Relaxed point defects in GaAl3O6 (Ia-3)

Each is one defect in a periodic cell, named by the atoms that it adds and removes. Nearby atoms may have rearranged, and its site needn't be the most stable one. Unless it was free, the lattice is the bulk crystal's, which may come from another functional.

One O vacancy (Al24Ga8O47), relaxed in r2SCAN:
79
Lattice="0 0 -8.9824 0 8.9824 0 8.9824 0 0" pbc="T T T"
Al 2.242 8.688 -8.978
Al 2.222 4.143 -8.937
Al 4.477 2.238 -8.668
Al 0.004 6.73 -8.665
O 3.149 1.003 -8.003
O 8.036 1.382 -7.95
O 0.937 3.136 -7.955
O 5.882 3.451 -8.031
O 1.397 5.546 -8.029
O 5.458 5.877 -7.971
O 3.536 7.552 -7.992
O 7.607 7.944 -8.038
O 5.545 0.929 -7.606
O 3.471 3.554 -7.586
O 7.964 5.43 -7.594
O 1.04 8.051 -7.592
Al 4.219 8.878 -6.869
Al 0.336 4.44 -6.761
Al 4.809 4.508 -6.755
Al 8.68 0.016 -6.738
Ga 6.743 2.24 -6.747
Ga 6.766 6.714 -6.742
Ga 2.227 6.752 -6.74
Ga 2.599 2.208 -6.36
O 7.938 3.53 -5.883
O 3.468 5.502 -5.889
O 5.522 7.992 -5.915
O 1.021 0.944 -5.827
O 7.583 1.025 -5.451
O 5.416 3.07 -5.533
O 5.881 5.495 -5.456
O 0.966 5.909 -5.513
O 8.024 7.591 -5.518
O 3.128 8.099 -5.49
O 1.36 3.494 -5.407
Al 8.979 2.25 -4.814
Al 4.5 6.742 -4.817
Al 2.151 0.296 -4.467
Al 6.737 4.165 -4.494
Al 2.217 4.841 -4.476
Al 6.738 8.668 -4.5
Al 4.46 2.287 -4.176
Al 8.97 6.734 -4.173
O 5.868 1.031 -3.55
O 8.011 3.099 -3.467
O 3.078 3.497 -3.51
O 7.582 5.517 -3.542
O 3.522 5.91 -3.475
O 5.45 7.596 -3.485
O 1.378 7.936 -3.536
O 0.918 1.384 -3.429
O 3.448 0.962 -3.225
O 5.498 3.538 -3.112
O 1.01 5.454 -3.092
O 7.949 8.031 -3.099
Al 4.802 0.004 -2.277
Al 0.299 0.002 -2.224
Ga 6.73 2.243 -2.245
Ga 2.218 2.262 -2.247
Al 4.157 4.492 -2.237
Al 8.656 4.485 -2.244
Ga 2.234 6.732 -2.23
Ga 6.738 6.735 -2.249
O 7.947 0.953 -1.378
O 1.016 3.536 -1.4
O 5.514 5.441 -1.405
O 3.455 8.051 -1.418
O 5.426 1.383 -1.045
O 3.522 3.084 -1.024
O 7.579 3.461 -0.962
O 3.095 5.506 -0.959
O 8.025 5.879 -1.029
O 0.949 7.601 -1.024
O 5.876 7.949 -0.967
O 1.398 1.035 -0.946
Al 0.017 2.267 -0.278
Al 4.494 6.715 -0.347
Al 6.752 0.306 -0.014
Al 6.742 4.799 -0.001
